Relaxed structures: Fm-3m NbC(100) on Pmn21 Cu2ZnSiS4(110)

6 cells of NbC(100) on 1 of Cu2ZnSiS4(110), with [011] along [001]; the film is strained by +2.0% and −3.6% in the plane and +0.5% along its normal. The learned potential PET-MAD placed the film on the substrate, for up to three pairs of terminations. DFT then relaxed up to 6 Å on each side of the interface, with the rest of the substrate held and the rest of the film rigid, and the same atoms of each slab alone.

The interface (36 C, 16 Cu, 36 Nb, 32 S, 8 Si and 8 Zn atoms), relaxed in r2SCAN+rVV10:
136
Lattice="6.0986 0 0 0 9.6847 0 0 0 46.08" pbc="T T F"
S 3.768 2.814 7.109
S 0.771 5.22 7.618
Zn 5.893 3.181 7.789
Cu 2.88 4.635 8.038
S 3.729 9.221 8.197
S 0.944 1.41 8.608
Si 3.114 1.481 8.656
Cu 5.805 9.257 8.868
S 4.022 5.851 9.506
Si 0.067 5.767 9.554
Cu 3.129 7.932 9.94
S 0.847 7.716 9.956
Cu 6.082 2.218 10.54
S 3.796 2.167 10.613
S 0.742 4.353 11.028
Zn 3.09 4.367 11.045
Zn 0.041 8.439 12.03
S 3.818 8.405 12.043
Cu 3.031 0.831 12.327
S 0.771 0.943 12.367
Cu 6.08 5.018 13.075
S 3.82 5.072 13.181
Si 3.094 7.062 13.534
S 0.954 7.02 13.582
S 4.003 1.596 14.246
Si 0.045 1.554 14.294
S 0.771 3.543 14.647
Cu 3.031 3.598 14.752
S 3.82 7.673 15.46
Cu 6.08 7.785 15.5
S 0.752 0.226 15.808
Zn 3.087 0.194 15.845
Zn 0.037 4.214 16.783
S 3.802 4.182 16.82
Cu 3.031 6.308 17.128
S 0.771 6.42 17.168
Cu 6.08 0.81 17.876
S 3.82 0.864 17.982
Si 3.094 2.854 18.334
S 0.954 2.812 18.382
S 4.003 7.073 19.047
Si 0.045 7.031 19.094
S 0.771 9.02 19.447
Cu 3.031 9.075 19.553
S 3.822 3.414 20.276
Cu 6.071 3.603 20.271
Zn 3.072 5.597 20.539
S 0.755 5.709 20.613
Zn 0.085 9.677 21.633
S 3.826 9.681 21.633
S 0.764 2.272 21.938
Cu 3.052 2.163 22.096
S 3.875 6.224 22.628
Cu 0.052 6.312 22.717
Si 3.104 8.195 22.991
S 1.008 8.307 23.252
Si 0.078 3 23.845
Cu 2.859 4.641 23.844
S 4.032 2.783 24.102
S 0.734 4.917 24.419
S 3.965 8.497 24.939
S 0.951 1.567 25.151
Zn 3.107 0.884 25.44
Cu 5.586 0.046 25.793
C 2.624 0.304 27.601
C 5.669 6.745 27.644
C 5.659 0.284 27.721
C 2.619 3.536 27.655
C 5.657 3.53 27.665
C 2.614 6.742 27.666
Nb 1.098 1.99 27.772
Nb 4.151 1.984 27.846
Nb 1.08 5.145 27.794
Nb 4.136 5.132 27.838
Nb 1.109 8.317 27.829
Nb 4.136 8.275 27.783
Nb 2.613 0.308 29.933
Nb 5.68 0.301 29.931
C 1.099 1.91 29.924
C 4.145 1.91 29.914
C 1.093 5.141 29.897
C 4.143 5.136 29.907
C 1.094 8.37 29.897
C 4.144 8.366 29.906
Nb 2.599 3.507 29.975
Nb 5.694 3.515 29.979
Nb 2.607 6.75 29.979
Nb 5.671 6.767 29.97
Nb 1.093 1.907 32.134
Nb 4.144 1.905 32.142
Nb 1.094 5.141 32.124
Nb 4.145 5.136 32.133
Nb 1.095 8.369 32.126
Nb 4.144 8.369 32.134
C 2.621 0.295 32.178
C 5.666 0.293 32.182
C 2.621 3.528 32.196
C 5.667 3.527 32.197
C 2.62 6.75 32.194
C 5.668 6.751 32.192
Nb 2.62 0.295 34.402
Nb 5.669 0.295 34.402
C 1.095 1.91 34.402
C 4.144 1.91 34.402
Nb 2.62 3.524 34.402
Nb 5.669 3.524 34.402
C 1.095 5.138 34.402
C 4.144 5.138 34.402
Nb 2.62 6.752 34.402
Nb 5.669 6.752 34.402
C 1.095 8.366 34.402
C 4.144 8.366 34.402
Nb 1.095 1.909 36.604
Nb 4.145 1.909 36.604
Nb 1.095 5.138 36.604
Nb 4.145 5.138 36.604
Nb 1.095 8.366 36.604
Nb 4.145 8.366 36.604
C 2.62 0.295 36.66
C 5.67 0.295 36.66
C 2.62 3.523 36.66
C 5.67 3.523 36.66
C 2.62 6.751 36.66
C 5.67 6.751 36.66
Nb 2.623 0.297 38.732
Nb 5.672 0.297 38.732
Nb 2.623 3.526 38.732
Nb 5.672 3.526 38.732
Nb 2.623 6.754 38.732
Nb 5.672 6.754 38.732
C 1.098 1.909 38.952
C 4.148 1.909 38.952
C 1.098 5.138 38.952
C 4.148 5.138 38.952
C 1.098 8.366 38.952
C 4.148 8.366 38.952

The strained slab of Fm-3m NbC(100) alone (36 C and 36 Nb atoms), relaxed in r2SCAN+rVV10:
72
Lattice="6.0986 0 0 0 9.6847 0 0 0 25.6" pbc="T T F"
C 2.645 0.3 7.171
C 5.694 0.3 7.171
C 2.645 3.528 7.171
C 5.694 3.528 7.171
C 2.645 6.756 7.171
C 5.694 6.756 7.171
Nb 1.121 1.914 7.359
Nb 4.17 1.914 7.359
Nb 1.121 5.142 7.359
Nb 4.17 5.142 7.359
Nb 1.121 8.37 7.359
Nb 4.17 8.37 7.359
C 1.121 1.914 9.427
C 4.17 1.914 9.427
C 1.121 5.142 9.427
C 4.17 5.142 9.427
C 1.121 8.37 9.427
C 4.17 8.37 9.427
Nb 2.645 0.3 9.505
Nb 5.694 0.3 9.505
Nb 2.645 3.528 9.505
Nb 5.694 3.528 9.505
Nb 2.645 6.756 9.505
Nb 5.694 6.756 9.505
C 2.642 0.299 11.722
C 5.691 0.299 11.722
Nb 1.117 1.913 11.66
Nb 4.166 1.913 11.66
C 2.642 3.527 11.722
C 5.691 3.527 11.722
Nb 1.117 5.142 11.66
Nb 4.166 5.142 11.66
C 2.642 6.755 11.722
C 5.691 6.755 11.722
Nb 1.117 8.37 11.66
Nb 4.166 8.37 11.66
Nb 2.645 0.3 13.93
Nb 5.695 0.3 13.93
C 1.121 1.914 13.93
C 4.17 1.914 13.93
Nb 2.645 3.528 13.93
Nb 5.695 3.528 13.93
C 1.121 5.142 13.93
C 4.17 5.142 13.93
Nb 2.645 6.757 13.93
Nb 5.695 6.757 13.93
C 1.121 8.371 13.93
C 4.17 8.371 13.93
Nb 1.121 1.914 16.131
Nb 4.17 1.914 16.131
Nb 1.121 5.142 16.131
Nb 4.17 5.142 16.131
Nb 1.121 8.37 16.131
Nb 4.17 8.37 16.131
C 2.646 0.299 16.187
C 5.696 0.299 16.187
C 2.646 3.527 16.187
C 5.696 3.527 16.187
C 2.646 6.756 16.187
C 5.696 6.756 16.187
Nb 2.648 0.302 18.26
Nb 5.698 0.302 18.26
Nb 2.648 3.53 18.26
Nb 5.698 3.53 18.26
Nb 2.648 6.758 18.26
Nb 5.698 6.758 18.26
C 1.124 1.914 18.479
C 4.173 1.914 18.479
C 1.124 5.142 18.479
C 4.173 5.142 18.479
C 1.124 8.37 18.479
C 4.173 8.37 18.479
